Relaxed surfaces of GaNi5Fe2 (P4/mmm)

Miller indices refer to the conventional cell with roughly a = 3.5 Å, c = 7.1 Å. A slab's termination, or an adsorbate's site, needn't be the most stable one. Unless it was free, the lattice is the bulk crystal's, which may come from another functional.

A (001) slab (4 Fe, 2 Ga and 10 Ni atoms, net moment 16.8 μB), relaxed in r2SCAN with the first 8 atoms held:
16
Lattice="3.5723 0 0 0 3.5723 0 0 0 26.3889" pbc="T T F"
Ni 1.786 0 10.563
Ni 0 1.786 10.563
Ga 0 0 12.317
Ni 1.786 1.786 12.317
Ni 1.786 0 14.072
Ni 0 1.786 14.072
Fe 0 0 15.818
Fe 1.786 1.786 15.818
Ni 1.786 0 7.131
Ni 0 1.786 7.131
Fe 0 0 8.81
Fe 1.786 1.786 8.789
Ni 1.786 0 17.563
Ni 0 1.786 17.563
Ga 0 0 19.305
Ni 1.786 1.786 19.276

A (112) slab (12 Fe, 6 Ga and 30 Ni atoms, net moment 50.9 μB), relaxed in r2SCAN:
48
Lattice="5.052 0 0 0 8.634 0 0 0 24.3868" pbc="T T F"
Ga 0 5.675 6.983
Fe 0 1.362 7.089
Fe 2.526 1.371 7.122
Ni 1.275 3.512 7.148
Ni 3.777 3.512 7.148
Ni 2.526 5.673 7.13
Ni 1.283 7.832 7.113
Ni 3.769 7.832 7.113
Ni 1.264 2.024 9.116
Ni 3.788 2.024 9.116
Ni 0 4.193 9.129
Ni 1.259 6.336 9.125
Ni 3.793 6.336 9.125
Fe 0 8.502 9.122
Fe 2.526 8.492 9.12
Ga 2.526 4.192 9.162
Ni 1.265 0.557 11.163
Ni 3.787 0.557 11.163
Ga 0 2.719 11.172
Ni 2.526 2.717 11.174
Ni 1.261 4.888 11.183
Ni 3.79 4.888 11.183
Fe 0 7.038 11.154
Fe 2.526 7.039 11.163
Ni 0 1.248 13.212
Ga 2.526 1.247 13.214
Ni 1.261 3.409 13.224
Ni 3.791 3.409 13.224
Fe 0 5.561 13.224
Fe 2.526 5.562 13.233
Ni 1.265 7.712 13.204
Ni 3.787 7.712 13.204
Ga 0 8.408 15.225
Ni 1.262 1.942 15.27
Ni 3.79 1.942 15.27
Fe 0 4.108 15.267
Fe 2.526 4.097 15.265
Ni 1.267 6.263 15.262
Ni 3.785 6.263 15.262
Ni 2.526 8.406 15.258
Ni 1.251 0.454 17.239
Ni 3.801 0.454 17.239
Fe 0 2.594 17.265
Fe 2.526 2.604 17.298
Ni 1.243 4.768 17.274
Ni 3.809 4.768 17.274
Ni 0 6.927 17.256
Ga 2.526 6.925 17.403

A (113) slab (24 Fe, 12 Ga and 60 Ni atoms, net moment 102.4 μB), relaxed in r2SCAN:
96
Lattice="5.052 0 0 0 20.6348 0 0 0 24.4252" pbc="T T F"
Ga 0 0.166 7.146
Ni 2.526 0.097 7.24
Ni 1.298 2.202 7.602
Ni 3.754 2.202 7.602
Ni 1.259 12.522 7.619
Ni 3.793 12.522 7.619
Fe 2.526 14.573 7.931
Fe 0 4.285 7.956
Fe 2.526 4.301 7.99
Fe 0 14.576 7.969
Ni 1.279 6.348 8.444
Ni 3.773 6.348 8.444
Ni 1.242 16.632 8.388
Ni 3.81 16.632 8.388
Ga 2.526 18.734 8.643
Ga 0 8.474 8.682
Ni 0 18.801 8.656
Ni 2.526 8.441 8.844
Ni 1.278 10.538 9.193
Ni 3.774 10.538 9.193
Ni 1.269 0.248 9.276
Ni 3.783 0.248 9.276
Fe 0 2.357 9.696
Fe 2.526 2.356 9.698
Fe 0 12.637 9.653
Fe 2.526 12.643 9.661
Ni 1.262 4.472 10.077
Ni 3.79 4.472 10.077
Ni 1.264 14.785 10.055
Ni 3.788 14.785 10.055
Ni 0 6.599 10.512
Ga 0 16.935 10.478
Ni 2.526 16.92 10.455
Ga 2.526 6.596 10.551
Ni 1.253 8.706 10.926
Ni 3.799 8.706 10.926
Ni 1.266 19.037 10.874
Ni 3.786 19.037 10.874
Fe 2.526 10.807 11.343
Fe 0 0.521 11.407
Fe 2.526 0.518 11.413
Fe 0 10.81 11.354
Ni 1.261 2.64 11.825
Ni 3.791 2.64 11.825
Ni 1.268 12.938 11.769
Ni 3.784 12.938 11.769
Ga 0 4.755 12.229
Ni 2.526 4.755 12.232
Ni 0 15.066 12.193
Ga 2.526 15.065 12.197
Ni 1.265 17.18 12.601
Ni 3.787 17.18 12.601
Ni 1.258 6.883 12.656
Ni 3.794 6.883 12.656
Fe 0 19.302 13.012
Fe 2.526 19.3 13.018
Fe 0 9.013 13.082
Fe 2.526 9.011 13.071
Ni 1.273 11.115 13.499
Ni 3.779 11.115 13.499
Ni 1.26 0.783 13.551
Ni 3.792 0.783 13.551
Ga 2.526 2.886 13.947
Ga 0 13.225 13.874
Ni 2.526 13.221 13.913
Ni 0 2.9 13.97
Ni 1.264 15.348 14.349
Ni 3.788 15.348 14.349
Ni 1.262 5.036 14.37
Ni 3.79 5.036 14.37
Fe 0 17.464 14.728
Fe 2.526 17.464 14.729
Fe 0 7.177 14.764
Fe 2.526 7.183 14.772
Ni 1.257 19.572 15.149
Ni 3.795 19.572 15.149
Ni 1.248 9.283 15.233
Ni 3.804 9.283 15.233
Ni 0 11.379 15.581
Ga 2.526 11.347 15.744
Ni 2.526 1.019 15.769
Ga 0 1.086 15.782
Ni 1.284 3.189 16.037
Ni 3.768 3.189 16.037
Ni 1.247 13.472 15.981
Ni 3.805 13.472 15.981
Fe 0 15.52 16.435
Fe 0 5.248 16.495
Fe 2.526 5.245 16.456
Fe 2.526 15.535 16.469
Ni 1.267 7.298 16.806
Ni 3.785 7.298 16.806
Ni 1.228 17.618 16.823
Ni 3.824 17.618 16.823
Ni 0 19.723 17.186
Ga 2.526 19.655 17.28

A (111) slab (10 Fe, 5 Ga and 25 Ni atoms, net moment 43.1 μB), relaxed in r2SCAN with the first 16 atoms held:
40
Lattice="5.052 0 0 2.526 7.4434 0 0 0 25.4251" pbc="T T F"
Ni 1.263 3.65 10.631
Ni 3.789 3.65 10.631
Fe 2.526 1.579 11.227
Fe 5.052 1.579 11.227
Ni 3.789 6.951 11.822
Ni 6.315 6.951 11.822
Ni 2.526 4.872 12.415
Ga 5.052 4.872 12.415
Ni 1.263 2.793 13.008
Ni 3.789 2.793 13.008
Fe 2.526 0.721 13.603
Fe 5.052 0.721 13.603
Ni 3.789 6.093 14.198
Ni 6.315 6.093 14.198
Ga 2.526 4.014 14.791
Ni 5.052 4.014 14.791
Ni 1.272 1.172 7.222
Ni 3.78 1.172 7.222
Ga 5.052 6.511 7.575
Ni 2.526 6.613 7.733
Ni 3.771 4.541 8.304
Ni 6.333 4.541 8.304
Fe 2.526 2.503 8.817
Fe 5.052 2.493 8.778
Ni 1.27 0.398 9.466
Ni 3.782 0.398 9.466
Ni 5.052 5.744 10.02
Ga 2.526 5.747 10.066
Ni 1.26 1.95 15.375
Ni 3.792 1.95 15.375
Fe 2.526 7.292 15.972
Fe 5.052 7.305 15.965
Ni 3.798 5.182 16.599
Ni 6.306 5.182 16.599
Ni 2.526 3.136 17.143
Ga 5.052 3.173 17.286
Ni 1.286 1.089 17.706
Ni 3.766 1.089 17.706
Fe 2.526 6.487 18.21
Fe 5.052 6.489 18.196

A (001) slab (16 Fe, 8 Ga and 40 Ni atoms, net moment 66.8 μB), relaxed in r2SCAN:
64
Lattice="5.052 0 0 0 10.104 0 0 0 28.1433" pbc="T T F"
Ni 2.526 0.131 7.203
Ni 0 2.395 7.203
Ga 2.526 2.578 7.167
Ga 0 10.052 7.167
Ni 1.231 3.819 8.812
Ni 3.821 3.819 8.812
Ni 1.295 8.811 8.812
Ni 3.757 8.811 8.812
Ni 1.263 1.263 8.905
Ni 3.789 1.263 8.905
Ni 1.263 6.315 8.879
Ni 3.789 6.315 8.879
Fe 2.526 5.067 10.539
Fe 0 7.563 10.539
Fe 0 2.557 10.571
Fe 2.526 2.556 10.586
Fe 0 5.073 10.573
Fe 2.526 7.557 10.573
Fe 0 10.074 10.586
Fe 2.526 10.073 10.571
Ni 1.263 1.263 12.313
Ni 3.789 1.263 12.313
Ni 1.263 3.801 12.317
Ni 3.788 3.801 12.317
Ni 1.263 6.315 12.339
Ni 3.789 6.315 12.339
Ni 1.262 8.829 12.317
Ni 3.789 8.829 12.317
Ga 0 0 14.061
Ni 0 2.53 14.062
Ga 2.526 2.526 14.061
Ni 2.526 5.048 14.081
Ga 0 5.052 14.082
Ni 0 7.582 14.081
Ga 2.526 7.578 14.082
Ni 2.526 10.1 14.062
Ni 1.263 1.263 15.804
Ni 3.789 1.263 15.804
Ni 1.262 3.777 15.827
Ni 3.789 3.777 15.827
Ni 1.263 6.315 15.83
Ni 3.789 6.315 15.83
Ni 1.263 8.853 15.827
Ni 3.788 8.853 15.827
Fe 0 0.021 17.57
Fe 2.526 0.015 17.604
Fe 0 2.511 17.604
Fe 2.526 2.505 17.57
Fe 0 5.022 17.558
Fe 2.526 5.021 17.572
Fe 0 7.609 17.572
Fe 2.526 7.608 17.558
Ni 1.263 6.315 19.238
Ni 3.789 6.315 19.238
Ni 1.263 1.263 19.264
Ni 3.789 1.263 19.264
Ni 1.295 3.759 19.331
Ni 3.757 3.759 19.331
Ni 1.231 8.871 19.331
Ni 3.821 8.871 19.331
Ni 2.526 5.183 20.94
Ni 0 7.447 20.94
Ga 0 5 20.976
Ga 2.526 7.63 20.976
